Relaxed point defects in ZrSi (Cmcm)

Each is one defect in a periodic cell, named by the atoms that it adds and removes. Nearby atoms may have rearranged, and its site needn't be the most stable one. Unless it was free, the lattice is the bulk crystal's, which may come from another functional.

Os in place of one Zr atom (OsSi24Zr23), relaxed in r2SCAN:
48
Lattice="0 -9.9453 0 5.6521 4.9726 -7.5214 5.6521 -4.9726 7.5214" pbc="T T T"
Os 5.658 -3.695 -6.576
Si 5.657 -0.924 -6.58
Zr 5.657 -6.421 -4.677
Si 3.848 -4.177 -4.742
Si 7.466 -4.177 -4.742
Zr 3.774 -1.446 -4.696
Zr 7.541 -1.446 -4.696
Si 5.657 0.749 -4.706
Si 3.778 -5.72 -2.825
Si 7.537 -5.72 -2.825
Zr 5.657 -3.514 -2.832
Si 5.657 -0.773 -2.806
Zr 3.772 1.447 -2.811
Zr 7.543 1.447 -2.811
Si 5.657 -9.154 -0.932
Si 1.813 -9.149 -0.895
Si 9.501 -9.149 -0.895
Zr 1.888 -6.418 -0.941
Zr 5.657 -6.401 -0.935
Zr 9.426 -6.419 -0.941
Si 3.772 -4.186 -0.936
Si 7.543 -4.186 -0.936
Zr 3.744 -1.414 -0.914
Zr 7.57 -1.414 -0.915
Zr 3.762 -8.484 0.942
Zr 7.552 -8.484 0.942
Si 3.77 -5.742 0.942
Si 7.544 -5.742 0.942
Zr 1.868 -3.545 0.942
Zr 5.657 -3.513 0.942
Zr 9.446 -3.545 0.942
Si 1.835 -0.771 0.942
Si 5.657 -0.752 0.942
Si 9.48 -0.771 0.942
Zr 3.744 -11.359 2.798
Zr 7.57 -11.359 2.799
Si 5.657 -9.154 2.816
Zr 5.657 -6.402 2.818
Si 3.772 -4.186 2.82
Si 7.543 -4.186 2.82
Si 5.657 -10.718 4.69
Zr 3.772 -8.499 4.695
Zr 7.543 -8.498 4.695
Si 3.778 -5.72 4.709
Si 7.537 -5.72 4.709
Zr 5.657 -3.514 4.715
Si 5.657 -9.196 6.59
Zr 5.657 -6.421 6.561

Os in place of one Si atom (OsSi23Zr24), relaxed in r2SCAN:
48
Lattice="0 -9.9453 0 5.6521 4.9726 -7.5214 5.6521 -4.9726 7.5214" pbc="T T T"
Zr 5.652 -3.489 -6.581
Os 5.652 -0.827 -6.581
Zr 5.652 -6.412 -4.71
Si 3.763 -4.194 -4.7
Si 7.542 -4.194 -4.7
Zr 3.771 -1.426 -4.708
Zr 7.534 -1.426 -4.708
Si 5.652 0.762 -4.72
Si 3.77 -5.752 -2.827
Si 7.534 -5.752 -2.827
Zr 5.652 -3.536 -2.818
Si 5.652 -0.778 -2.796
Zr 3.774 1.436 -2.832
Zr 7.53 1.436 -2.832
Si 1.889 -9.167 -0.941
Si 5.652 -9.172 -0.939
Si 9.415 -9.167 -0.941
Zr 1.882 -6.398 -0.933
Zr 5.652 -6.412 -0.944
Zr 9.423 -6.398 -0.933
Si 3.768 -4.198 -0.939
Si 7.536 -4.198 -0.939
Zr 3.771 -1.445 -0.934
Zr 7.533 -1.445 -0.934
Zr 3.78 -8.512 0.94
Zr 7.524 -8.512 0.94
Si 3.783 -5.746 0.94
Si 7.522 -5.746 0.94
Zr 1.893 -3.512 0.94
Zr 5.652 -3.529 0.94
Zr 9.411 -3.512 0.94
Si 1.891 -0.772 0.94
Si 5.652 -0.781 0.94
Si 9.413 -0.772 0.94
Zr 3.771 -11.39 2.814
Zr 7.533 -11.39 2.814
Si 5.652 -9.172 2.82
Zr 5.652 -6.412 2.824
Si 3.768 -4.198 2.819
Si 7.536 -4.198 2.819
Si 5.652 -10.723 4.676
Zr 3.774 -8.51 4.712
Zr 7.53 -8.51 4.712
Si 3.77 -5.752 4.707
Si 7.534 -5.752 4.707
Zr 5.652 -3.536 4.698
Si 5.652 -9.183 6.6
Zr 5.652 -6.412 6.59
